Relaxed structures from a DFT study of the reaction C3H8ClSi* + H2 → SiMe3Cl + H* at a full inhibitor layer of chlorotrimethylsilane (bound by SiMe3Cl → SiC3H8Cl* + ½ H2; 1.9 per nm²) on bare Ru(0001)

They can include metastable forms and reference structures, such as a clean host or a free molecule. Learned potentials proposed many of the starting structures, and made any amorphous part.

A slab (C9Cl3H26Ru100Si3), relaxed in r2SCAN+rVV10 with the first 50 atoms held:
141
Lattice="13.485 0 0 -6.7425 11.6784 0 0 0 27.5" pbc="T T F"
Ru 0 1.557 6
Ru 2.697 1.557 6
Ru 5.394 1.557 6
Ru 8.091 1.557 6
Ru 10.788 1.557 6
Ru -1.349 3.893 6
Ru 1.348 3.893 6
Ru 4.045 3.893 6
Ru 6.742 3.893 6
Ru 9.439 3.893 6
Ru -2.697 6.229 6
Ru 0 6.229 6
Ru 2.697 6.229 6
Ru 5.394 6.229 6
Ru 8.091 6.229 6
Ru -4.046 8.564 6
Ru -1.349 8.564 6
Ru 1.348 8.564 6
Ru 4.045 8.564 6
Ru 6.742 8.564 6
Ru -5.394 10.9 6
Ru -2.697 10.9 6
Ru 0 10.9 6
Ru 2.697 10.9 6
Ru 5.394 10.9 6
Ru 1.348 0.779 8.126
Ru 4.045 0.779 8.126
Ru 6.742 0.779 8.126
Ru 9.439 0.779 8.126
Ru 12.136 0.779 8.126
Ru 0 3.114 8.126
Ru 2.697 3.114 8.126
Ru 5.394 3.114 8.126
Ru 8.091 3.114 8.126
Ru 10.788 3.114 8.126
Ru -1.349 5.45 8.126
Ru 1.348 5.45 8.126
Ru 4.045 5.45 8.126
Ru 6.742 5.45 8.126
Ru 9.439 5.45 8.126
Ru -2.697 7.786 8.126
Ru 0 7.786 8.126
Ru 2.697 7.786 8.126
Ru 5.394 7.786 8.126
Ru 8.091 7.786 8.126
Ru -4.046 10.121 8.126
Ru -1.349 10.121 8.126
Ru 1.348 10.121 8.126
Ru 4.045 10.121 8.126
Ru 6.742 10.121 8.126
Ru -0.001 1.558 10.241
Ru 2.688 1.559 10.249
Ru 5.403 1.55 10.247
Ru 10.784 1.566 10.226
Ru 1.354 3.894 10.245
Ru 6.741 3.895 10.243
Ru 9.44 3.889 10.25
Ru -2.683 6.225 10.219
Ru 5.411 6.224 10.199
Ru 8.083 6.233 10.241
Ru -2.688 10.897 10.246
Ru -0.004 10.907 10.199
Ru 5.404 10.883 10.248
Ru 8.091 1.541 10.261
Ru -1.339 3.891 10.258
Ru 4.048 3.891 10.258
Ru -0.006 6.225 10.269
Ru 2.701 6.237 10.257
Ru -4.018 8.565 10.274
Ru -1.361 8.566 10.274
Ru 1.351 8.565 10.258
Ru 4.061 8.553 10.268
Ru 6.731 8.554 10.274
Ru -5.408 10.904 10.27
Ru 2.714 10.899 10.261
Ru 1.41 0.766 12.321
Ru 4.007 0.817 12.313
Ru 9.453 0.813 12.284
Ru 12.164 0.78 12.339
Ru 0.046 3.122 12.321
Ru 5.416 3.069 12.294
Ru 8.084 3.101 12.301
Ru 10.759 3.087 12.277
Ru 2.731 3.154 12.278
Ru -1.335 5.426 12.314
Ru 4.039 5.43 12.326
Ru 9.405 5.427 12.296
Ru 1.38 5.459 12.28
Ru 2.676 7.778 12.29
Ru 8.094 7.814 12.292
Ru -4.064 10.094 12.297
Ru 1.364 10.133 12.294
Ru 4.041 10.126 12.345
Ru 6.77 10.081 12.308
Ru 6.759 0.845 12.368
Ru 6.804 5.391 12.353
Ru 0.049 7.759 12.353
Ru -1.339 10.167 12.408
Ru -2.751 7.739 12.475
Ru 5.392 7.786 12.518
C 5.519 6.112 13.757
C -0.001 11.019 13.764
H 11.796 1.189 13.944
H 12.529 0.577 13.978
H 4.475 5.6 14.075
H 0.961 10.385 14.065
C 2.513 0.504 14.163
H 3.623 0.755 14.265
Cl -2.775 5.999 14.262
H 0.642 7.497 14.324
Si -1.646 8.869 14.291
H -4.316 11.146 14.534
H 6.013 6.014 14.733
Si 4.955 8.427 14.729
Cl 0.373 3.136 14.841
H -0.234 11.41 14.763
Cl 3.874 10.365 14.864
C -0.131 7.952 14.998
H 2.835 7.231 15.339
H 7.049 9.639 15.288
Si 1.788 1.614 15.473
H 3.631 3.239 15.461
H -0.473 7.121 15.619
H 0.444 8.655 15.611
H -3.679 9.387 15.656
H 7.147 7.953 15.774
C 6.485 8.824 15.751
C 3.763 7.491 15.854
C -2.609 9.309 15.855
H -0.081 0.18 16.216
C 3.116 2.665 16.239
H 4.207 6.563 16.224
H -2.261 10.266 16.259
H -2.456 8.545 16.621
C 0.778 0.651 16.698
H 3.859 2.034 16.735
H 3.515 8.116 16.715
H 6.231 9.106 16.778
H 2.707 3.367 16.968
H -5.36 11.54 17.152
H 0.406 1.304 17.489

A slab (C9Cl3H26Ru100Si3), relaxed in r2SCAN+rVV10 with the first 50 atoms held:
141
Lattice="13.485 0 0 -6.7425 11.6784 0 0 0 27.5" pbc="T T F"
Ru 0 1.557 6
Ru 2.697 1.557 6
Ru 5.394 1.557 6
Ru 8.091 1.557 6
Ru 10.788 1.557 6
Ru -1.349 3.893 6
Ru 1.348 3.893 6
Ru 4.045 3.893 6
Ru 6.742 3.893 6
Ru 9.439 3.893 6
Ru -2.697 6.229 6
Ru 0 6.229 6
Ru 2.697 6.229 6
Ru 5.394 6.229 6
Ru 8.091 6.229 6
Ru -4.046 8.564 6
Ru -1.349 8.564 6
Ru 1.348 8.564 6
Ru 4.045 8.564 6
Ru 6.742 8.564 6
Ru -5.394 10.9 6
Ru -2.697 10.9 6
Ru 0 10.9 6
Ru 2.697 10.9 6
Ru 5.394 10.9 6
Ru 1.348 0.779 8.126
Ru 4.045 0.779 8.126
Ru 6.742 0.779 8.126
Ru 9.439 0.779 8.126
Ru 12.136 0.779 8.126
Ru 0 3.114 8.126
Ru 2.697 3.114 8.126
Ru 5.394 3.114 8.126
Ru 8.091 3.114 8.126
Ru 10.788 3.114 8.126
Ru -1.349 5.45 8.126
Ru 1.348 5.45 8.126
Ru 4.045 5.45 8.126
Ru 6.742 5.45 8.126
Ru 9.439 5.45 8.126
Ru -2.697 7.786 8.126
Ru 0 7.786 8.126
Ru 2.697 7.786 8.126
Ru 5.394 7.786 8.126
Ru 8.091 7.786 8.126
Ru -4.046 10.121 8.126
Ru -1.349 10.121 8.126
Ru 1.348 10.121 8.126
Ru 4.045 10.121 8.126
Ru 6.742 10.121 8.126
Ru -0.001 1.558 10.242
Ru 2.687 1.559 10.249
Ru 5.404 1.55 10.247
Ru 10.785 1.565 10.226
Ru 1.354 3.894 10.245
Ru 6.741 3.895 10.242
Ru -2.682 6.224 10.217
Ru 5.412 6.224 10.199
Ru 8.084 6.234 10.242
Ru -2.688 10.898 10.245
Ru -0.004 10.907 10.199
Ru 5.404 10.883 10.248
Ru 8.092 1.541 10.261
Ru -1.339 3.89 10.258
Ru 4.048 3.891 10.259
Ru 9.441 3.889 10.25
Ru -0.005 6.224 10.269
Ru 2.702 6.237 10.258
Ru -4.018 8.565 10.273
Ru -1.362 8.567 10.274
Ru 1.351 8.564 10.258
Ru 4.061 8.553 10.268
Ru 6.732 8.554 10.274
Ru -5.408 10.905 10.27
Ru 2.714 10.899 10.26
Ru 1.411 0.768 12.322
Ru 4.007 0.818 12.314
Ru 9.454 0.813 12.285
Ru 12.164 0.779 12.339
Ru 0.046 3.121 12.322
Ru 5.417 3.069 12.294
Ru 8.084 3.1 12.3
Ru 10.759 3.087 12.278
Ru 2.731 3.153 12.278
Ru -1.333 5.426 12.312
Ru 4.04 5.431 12.326
Ru 9.406 5.427 12.296
Ru 1.38 5.46 12.281
Ru 0.049 7.758 12.35
Ru 2.673 7.777 12.291
Ru 8.094 7.816 12.293
Ru -4.064 10.092 12.296
Ru 1.364 10.132 12.294
Ru 4.04 10.126 12.345
Ru 6.77 10.081 12.308
Ru 6.76 0.844 12.369
Ru 6.805 5.39 12.354
Ru -1.34 10.166 12.41
Ru -2.749 7.739 12.475
Ru 5.393 7.786 12.516
C 5.52 6.114 13.756
C 0.001 11.016 13.762
H 11.794 1.181 13.945
H 12.533 0.572 13.976
H 4.475 5.602 14.073
H 0.96 10.377 14.063
C 2.51 0.524 14.167
H 3.623 0.766 14.265
Cl -2.77 5.992 14.258
Si -1.668 8.879 14.298
H 0.604 7.503 14.354
H -4.327 11.169 14.543
H 6.011 6.02 14.735
Si 4.946 8.433 14.724
Cl 0.35 3.136 14.845
H -0.229 11.405 14.762
Cl 3.858 10.367 14.861
C -0.162 7.968 15.026
H 2.819 7.246 15.326
H 7.025 9.664 15.294
H 3.635 3.281 15.394
Si 1.801 1.649 15.473
H 0.413 8.673 15.635
H -3.714 9.401 15.645
H -0.511 7.144 15.654
C 3.75 7.494 15.844
H 7.144 7.975 15.767
C 6.471 8.838 15.751
C -2.644 9.345 15.847
C 3.131 2.728 16.193
H 4.187 6.559 16.205
H -2.312 10.318 16.224
H -0.027 0.193 16.272
H -2.481 8.605 16.635
C 0.83 0.689 16.732
H 3.881 2.114 16.7
H 3.506 8.114 16.71
H 6.214 9.11 16.779
H 2.725 3.45 16.905
H -5.283 11.597 17.186
H 0.458 1.345 17.521

A slab (C9Cl3H24Ru100Si3), relaxed in r2SCAN+rVV10 with the first 50 atoms held:
139
Lattice="13.485 0 0 -6.7425 11.6784 0 0 0 27.5" pbc="T T F"
Ru 0 1.557 6
Ru 2.697 1.557 6
Ru 5.394 1.557 6
Ru 8.091 1.557 6
Ru 10.788 1.557 6
Ru -1.349 3.893 6
Ru 1.348 3.893 6
Ru 4.045 3.893 6
Ru 6.742 3.893 6
Ru 9.439 3.893 6
Ru -2.697 6.229 6
Ru 0 6.229 6
Ru 2.697 6.229 6
Ru 5.394 6.229 6
Ru 8.091 6.229 6
Ru -4.046 8.564 6
Ru -1.349 8.564 6
Ru 1.348 8.564 6
Ru 4.045 8.564 6
Ru 6.742 8.564 6
Ru -5.394 10.9 6
Ru -2.697 10.9 6
Ru 0 10.9 6
Ru 2.697 10.9 6
Ru 5.394 10.9 6
Ru 1.348 0.779 8.126
Ru 4.045 0.779 8.126
Ru 6.742 0.779 8.126
Ru 9.439 0.779 8.126
Ru 12.136 0.779 8.126
Ru 0 3.114 8.126
Ru 2.697 3.114 8.126
Ru 5.394 3.114 8.126
Ru 8.091 3.114 8.126
Ru 10.788 3.114 8.126
Ru -1.349 5.45 8.126
Ru 1.348 5.45 8.126
Ru 4.045 5.45 8.126
Ru 6.742 5.45 8.126
Ru 9.439 5.45 8.126
Ru -2.697 7.786 8.126
Ru 0 7.786 8.126
Ru 2.697 7.786 8.126
Ru 5.394 7.786 8.126
Ru 8.091 7.786 8.126
Ru -4.046 10.121 8.126
Ru -1.349 10.121 8.126
Ru 1.348 10.121 8.126
Ru 4.045 10.121 8.126
Ru 6.742 10.121 8.126
Ru 5.396 1.543 10.246
Ru -0.001 1.566 10.246
Ru 2.693 1.57 10.233
Ru 10.783 1.564 10.234
Ru 6.741 3.902 10.244
Ru 5.407 6.227 10.202
Ru 8.084 6.234 10.241
Ru -5.394 10.911 10.243
Ru -0.006 10.905 10.2
Ru 8.087 1.546 10.257
Ru -1.345 3.9 10.256
Ru 1.349 3.892 10.254
Ru 4.04 3.894 10.261
Ru 9.438 3.897 10.257
Ru -2.689 6.226 10.256
Ru -0.002 6.223 10.251
Ru 2.698 6.231 10.261
Ru 6.727 8.548 10.286
Ru -4.036 8.573 10.251
Ru -1.346 8.576 10.272
Ru 1.342 8.563 10.258
Ru 4.059 8.554 10.27
Ru -2.684 10.894 10.26
Ru 2.7 10.892 10.265
Ru 5.394 10.889 10.259
Ru 1.362 0.752 12.31
Ru 4.038 0.818 12.283
Ru 9.451 0.818 12.281
Ru 12.117 0.792 12.261
Ru 0.01 3.107 12.338
Ru 2.722 3.101 12.294
Ru 5.401 3.054 12.294
Ru 8.077 3.112 12.306
Ru 10.744 3.134 12.287
Ru -1.34 5.438 12.295
Ru 4.027 5.423 12.325
Ru 9.421 5.415 12.288
Ru 1.352 5.462 12.296
Ru 0.026 7.72 12.311
Ru -2.724 7.751 12.339
Ru 2.643 7.779 12.304
Ru 8.103 7.791 12.29
Ru -4.068 10.147 12.304
Ru 1.357 10.119 12.312
Ru 4.039 10.143 12.343
Ru 6.785 10.135 12.309
Ru 6.744 0.842 12.376
Ru 6.795 5.403 12.365
Ru 5.389 7.789 12.512
Ru -1.361 10.108 12.488
C 5.477 6.115 13.756
C 0.028 11.006 13.757
H 4.429 5.569 14.059
H 1.011 10.356 14.054
C -5.533 11.33 14.153
H 7.053 10.687 14.349
H -4.652 10.74 14.492
Si -1.743 9.239 14.624
Cl -3.381 7.644 14.744
Si 4.855 8.476 14.68
Cl -0.428 2.47 14.774
H 5.93 6.035 14.752
Cl 4.168 10.639 14.798
H -0.153 11.411 14.762
H 3.232 2.14 14.935
H -0.067 7.376 14.945
H 2.453 7.76 14.927
Si 1.047 1.022 15.415
C -0.438 8.228 15.527
H -2.579 11.432 15.479
C 3.351 7.758 15.557
H 7.133 8.995 15.644
C 2.575 2.008 15.799
H 0.418 8.86 15.778
H 3.534 6.721 15.85
C -2.41 10.45 15.921
C 6.209 8.532 15.992
H 2.28 2.999 16.154
H 6.456 7.511 16.295
H -3.341 10.096 16.37
H -0.859 7.835 16.457
H 3.128 8.339 16.456
H 3.142 1.519 16.595
H -1.676 10.558 16.725
H 6.021 11.671 16.806
H 5.856 9.065 16.879
C 0.265 0.419 16.994
H -5.851 11.321 17.442
H 0.162 1.233 17.714

A slab (C9Cl3H24Ru100Si3), relaxed in r2SCAN+rVV10 with the first 50 atoms held:
139
Lattice="13.485 0 0 -6.7425 11.6784 0 0 0 27.5" pbc="T T F"
Ru 0 1.557 6
Ru 2.697 1.557 6
Ru 5.394 1.557 6
Ru 8.091 1.557 6
Ru 10.788 1.557 6
Ru -1.349 3.893 6
Ru 1.348 3.893 6
Ru 4.045 3.893 6
Ru 6.742 3.893 6
Ru 9.439 3.893 6
Ru -2.697 6.229 6
Ru 0 6.229 6
Ru 2.697 6.229 6
Ru 5.394 6.229 6
Ru 8.091 6.229 6
Ru -4.046 8.564 6
Ru -1.349 8.564 6
Ru 1.348 8.564 6
Ru 4.045 8.564 6
Ru 6.742 8.564 6
Ru -5.394 10.9 6
Ru -2.697 10.9 6
Ru 0 10.9 6
Ru 2.697 10.9 6
Ru 5.394 10.9 6
Ru 1.348 0.779 8.126
Ru 4.045 0.779 8.126
Ru 6.742 0.779 8.126
Ru 9.439 0.779 8.126
Ru 12.136 0.779 8.126
Ru 0 3.114 8.126
Ru 2.697 3.114 8.126
Ru 5.394 3.114 8.126
Ru 8.091 3.114 8.126
Ru 10.788 3.114 8.126
Ru -1.349 5.45 8.126
Ru 1.348 5.45 8.126
Ru 4.045 5.45 8.126
Ru 6.742 5.45 8.126
Ru 9.439 5.45 8.126
Ru -2.697 7.786 8.126
Ru 0 7.786 8.126
Ru 2.697 7.786 8.126
Ru 5.394 7.786 8.126
Ru 8.091 7.786 8.126
Ru -4.046 10.121 8.126
Ru -1.349 10.121 8.126
Ru 1.348 10.121 8.126
Ru 4.045 10.121 8.126
Ru 6.742 10.121 8.126
Ru 5.399 1.545 10.246
Ru 0 1.561 10.245
Ru 2.684 1.563 10.248
Ru 10.797 1.565 10.237
Ru 6.744 3.894 10.245
Ru 9.446 3.88 10.242
Ru -2.677 6.225 10.249
Ru 5.414 6.215 10.19
Ru 8.087 6.221 10.225
Ru -0.007 10.907 10.202
Ru 2.7 10.897 10.243
Ru 8.076 1.551 10.252
Ru -1.343 3.899 10.264
Ru 1.349 3.893 10.255
Ru 4.046 3.89 10.258
Ru -0.009 6.223 10.26
Ru 2.696 6.234 10.254
Ru -4.025 8.573 10.26
Ru -1.354 8.568 10.278
Ru 1.359 8.57 10.268
Ru 4.053 8.565 10.268
Ru 6.735 8.567 10.26
Ru -5.401 10.91 10.271
Ru -2.687 10.886 10.256
Ru 5.401 10.888 10.262
Ru 1.403 0.769 12.323
Ru 4.007 0.811 12.312
Ru 9.469 0.815 12.285
Ru 12.136 0.78 12.287
Ru 0.013 3.112 12.344
Ru 2.72 3.149 12.285
Ru 5.422 3.066 12.291
Ru 8.074 3.111 12.291
Ru 10.769 3.146 12.28
Ru -1.316 5.421 12.303
Ru 4.037 5.434 12.324
Ru 6.756 5.389 12.348
Ru 9.43 5.417 12.295
Ru 1.368 5.455 12.284
Ru 2.674 7.788 12.302
Ru 8.107 7.794 12.287
Ru -4.06 10.127 12.301
Ru 1.362 10.123 12.31
Ru 6.77 10.091 12.314
Ru 6.752 0.836 12.372
Ru 0.044 7.737 12.361
Ru 5.42 7.745 12.396
Ru -1.327 10.164 12.423
Ru -2.74 7.735 12.456
Ru 4.067 10.133 12.455
C 5.494 6.17 13.768
C 0.008 11.018 13.773
H 4.445 5.722 14.103
H 0.999 10.399 14.066
C 2.504 0.475 14.164
Cl 10.72 0.164 14.271
H 3.615 0.717 14.273
Cl 9.305 6.888 14.262
H 0.711 7.386 14.349
Si -1.553 8.776 14.267
Si 4.864 8.824 14.353
H -4.336 11.129 14.562
H 5.989 6.151 14.748
H 3.235 3.648 14.774
H -0.229 11.373 14.784
Cl 0.01 2.74 14.873
H 6.881 10.269 14.853
C -0.065 7.845 15.005
H 2.874 7.518 15.178
Si 1.824 1.694 15.405
C 6.22 9.598 15.42
H -0.463 7.012 15.592
C 3.623 8.182 15.617
H -3.537 9.496 15.632
C 3.025 3.081 15.691
H 0.489 8.527 15.658
H 6.846 8.805 15.841
C -2.488 9.274 15.831
H 3.981 2.687 16.05
H 3.102 9.028 16.076
H 5.78 10.172 16.241
H -2.022 10.166 16.262
H 2.627 3.784 16.427
H 4.141 7.636 16.413
H -2.443 8.476 16.576
H 0.557 0.105 16.811
C 1.326 0.857 16.987
H 2.195 0.354 17.423
H 0.944 1.578 17.712

A slab (C6Cl2H17Ru100Si2), relaxed in r2SCAN+rVV10 with the first 50 atoms held:
127
Lattice="13.485 0 0 -6.7425 11.6784 0 0 0 27.5" pbc="T T F"
Ru 0 1.557 6
Ru 2.697 1.557 6
Ru 5.394 1.557 6
Ru 8.091 1.557 6
Ru 10.788 1.557 6
Ru -1.349 3.893 6
Ru 1.348 3.893 6
Ru 4.045 3.893 6
Ru 6.742 3.893 6
Ru 9.439 3.893 6
Ru -2.697 6.229 6
Ru 0 6.229 6
Ru 2.697 6.229 6
Ru 5.394 6.229 6
Ru 8.091 6.229 6
Ru -4.046 8.564 6
Ru -1.349 8.564 6
Ru 1.348 8.564 6
Ru 4.045 8.564 6
Ru 6.742 8.564 6
Ru -5.394 10.9 6
Ru -2.697 10.9 6
Ru 0 10.9 6
Ru 2.697 10.9 6
Ru 5.394 10.9 6
Ru 1.348 0.779 8.126
Ru 4.045 0.779 8.126
Ru 6.742 0.779 8.126
Ru 9.439 0.779 8.126
Ru 12.136 0.779 8.126
Ru 0 3.114 8.126
Ru 2.697 3.114 8.126
Ru 5.394 3.114 8.126
Ru 8.091 3.114 8.126
Ru 10.788 3.114 8.126
Ru -1.349 5.45 8.126
Ru 1.348 5.45 8.126
Ru 4.045 5.45 8.126
Ru 6.742 5.45 8.126
Ru 9.439 5.45 8.126
Ru -2.697 7.786 8.126
Ru 0 7.786 8.126
Ru 2.697 7.786 8.126
Ru 5.394 7.786 8.126
Ru 8.091 7.786 8.126
Ru -4.046 10.121 8.126
Ru -1.349 10.121 8.126
Ru 1.348 10.121 8.126
Ru 4.045 10.121 8.126
Ru 6.742 10.121 8.126
Ru 5.391 1.542 10.243
Ru 10.797 1.566 10.249
Ru 1.355 3.894 10.23
Ru 6.745 3.896 10.24
Ru 9.439 3.884 10.232
Ru -2.687 6.227 10.233
Ru 5.409 6.216 10.196
Ru 8.086 6.222 10.227
Ru -4.026 8.572 10.249
Ru -0.002 10.913 10.195
Ru 2.699 10.897 10.248
Ru 0.005 1.559 10.268
Ru 2.687 1.563 10.255
Ru 8.078 1.556 10.253
Ru -1.345 3.893 10.262
Ru 4.037 3.891 10.261
Ru -0.009 6.229 10.262
Ru 2.7 6.235 10.262
Ru -1.356 8.569 10.264
Ru 1.358 8.569 10.266
Ru 4.055 8.563 10.263
Ru 6.732 8.569 10.261
Ru -5.396 10.901 10.268
Ru -2.697 10.895 10.254
Ru 5.401 10.889 10.26
Ru 1.382 0.768 12.307
Ru 4.005 0.811 12.297
Ru 9.458 0.808 12.289
Ru 12.152 0.783 12.342
Ru 0.021 3.148 12.324
Ru 2.693 3.096 12.299
Ru 5.405 3.057 12.292
Ru 8.07 3.118 12.29
Ru 10.782 3.157 12.306
Ru -1.306 5.44 12.304
Ru 4.029 5.425 12.326
Ru 6.751 5.392 12.349
Ru 9.427 5.426 12.292
Ru 1.34 5.455 12.294
Ru 0.03 7.734 12.313
Ru 2.651 7.793 12.315
Ru 8.11 7.799 12.289
Ru 1.346 10.119 12.314
Ru 6.786 10.116 12.315
Ru -4.061 10.158 12.313
Ru 6.748 0.842 12.374
Ru 5.416 7.745 12.399
Ru 4.059 10.143 12.442
Ru -1.34 10.163 12.404
Ru -2.726 7.768 12.462
H -1.308 2.43 13.357
C 5.483 6.167 13.767
C -0.017 11.013 13.764
H 4.441 5.687 14.099
H 0.945 10.352 14.067
Cl 10.628 0.063 14.287
Cl 9.349 6.879 14.254
Si 4.762 8.778 14.357
Si -1.839 9.025 14.356
H 5.967 6.156 14.752
H -0.24 11.392 14.769
H 2.646 7.515 14.928
H 0.295 7.752 14.876
H 6.76 10.149 15.047
H -4.003 10.069 15.108
C -0.561 8.154 15.431
C 3.385 8.124 15.463
C 6.048 9.478 15.541
C -3.062 9.768 15.58
H -1.04 7.313 15.941
H 2.853 8.964 15.922
H 6.622 8.646 15.963
H -2.616 10.669 16.014
H -0.174 8.84 16.194
H 3.805 7.508 16.266
H -3.287 9.073 16.394
H 5.578 10.024 16.365

A slab (C6Cl2H17Ru100Si2), relaxed in r2SCAN+rVV10 with the first 50 atoms held:
127
Lattice="13.485 0 0 -6.7425 11.6784 0 0 0 27.5" pbc="T T F"
Ru 0 1.557 6
Ru 2.697 1.557 6
Ru 5.394 1.557 6
Ru 8.091 1.557 6
Ru 10.788 1.557 6
Ru -1.348 3.893 6
Ru 1.348 3.893 6
Ru 4.045 3.893 6
Ru 6.742 3.893 6
Ru 9.44 3.893 6
Ru -2.697 6.228 6
Ru 0 6.228 6
Ru 2.697 6.228 6
Ru 5.394 6.228 6
Ru 8.091 6.228 6
Ru -4.045 8.564 6
Ru -1.348 8.564 6
Ru 1.348 8.564 6
Ru 4.045 8.564 6
Ru 6.742 8.564 6
Ru -5.394 10.9 6
Ru -2.697 10.9 6
Ru 0 10.9 6
Ru 2.697 10.9 6
Ru 5.394 10.9 6
Ru 1.348 0.779 8.126
Ru 4.045 0.779 8.126
Ru 6.742 0.779 8.126
Ru 9.44 0.779 8.126
Ru 12.136 0.779 8.126
Ru 0 3.114 8.126
Ru 2.697 3.114 8.126
Ru 5.394 3.114 8.126
Ru 8.091 3.114 8.126
Ru 10.788 3.114 8.126
Ru -1.348 5.45 8.126
Ru 1.348 5.45 8.126
Ru 4.045 5.45 8.126
Ru 6.742 5.45 8.126
Ru 9.44 5.45 8.126
Ru -2.697 7.786 8.126
Ru 0 7.786 8.126
Ru 2.697 7.786 8.126
Ru 5.394 7.786 8.126
Ru 8.091 7.786 8.126
Ru -4.045 10.121 8.126
Ru -1.348 10.121 8.126
Ru 1.348 10.121 8.126
Ru 4.045 10.121 8.126
Ru 6.742 10.121 8.126
Ru 0.009 1.549 10.244
Ru 5.396 1.546 10.24
Ru 10.799 1.558 10.232
Ru 6.744 3.896 10.242
Ru 9.445 3.886 10.247
Ru -2.69 6.232 10.24
Ru 2.701 6.231 10.246
Ru 5.407 6.218 10.199
Ru 8.084 6.221 10.238
Ru -4.03 8.577 10.243
Ru 4.055 8.553 10.242
Ru -0.01 10.912 10.198
Ru 2.693 10.903 10.232
Ru 2.689 1.561 10.257
Ru 8.08 1.551 10.254
Ru -1.349 3.903 10.26
Ru 1.353 3.891 10.251
Ru 4.041 3.892 10.261
Ru -0.012 6.227 10.276
Ru -1.352 8.568 10.275
Ru 1.348 8.568 10.261
Ru 6.732 8.561 10.277
Ru -5.389 10.903 10.268
Ru -2.697 10.888 10.257
Ru 5.405 10.899 10.259
Ru 1.396 0.79 12.298
Ru 4.012 0.803 12.295
Ru 9.48 0.789 12.301
Ru 12.131 0.797 12.314
Ru 0.042 3.119 12.305
Ru 2.709 3.09 12.303
Ru 5.408 3.054 12.294
Ru 8.045 3.13 12.286
Ru 10.787 3.105 12.311
Ru -1.326 5.423 12.32
Ru 1.376 5.445 12.309
Ru 4.031 5.433 12.333
Ru 9.421 5.433 12.293
Ru 2.676 7.799 12.291
Ru 8.12 7.783 12.281
Ru 1.383 10.132 12.303
Ru 4.052 10.093 12.305
Ru -4.027 10.16 12.31
Ru 6.755 0.842 12.37
Ru 6.755 5.39 12.358
Ru 0.044 7.749 12.354
Ru -2.735 7.762 12.448
Ru 5.391 7.776 12.419
Ru 6.76 10.128 12.352
Ru -1.329 10.176 12.411
H 0.013 4.664 13.403
C 5.471 6.193 13.753
C 0.014 11.019 13.766
H 4.416 5.723 14.089
H 1 10.401 14.066
Cl 10.786 1.588 14.259
Cl 9.325 6.898 14.258
Si -1.565 8.824 14.275
Si 5.047 9.209 14.275
H 0.686 7.425 14.389
H 7.381 10.474 14.371
H 5.938 6.195 14.745
H -0.22 11.398 14.768
C -0.101 7.878 15.035
C 6.591 10.041 15.03
H 3.181 8.077 15.472
H -3.5 9.824 15.487
H -0.509 7.041 15.609
H 7.115 9.302 15.645
H 6.263 10.882 15.649
H 0.441 8.555 15.703
C 4.039 8.681 15.773
C -2.539 9.395 15.778
H 3.67 9.563 16.304
H -1.968 10.168 16.301
H 4.65 8.099 16.471
H -2.713 8.573 16.476
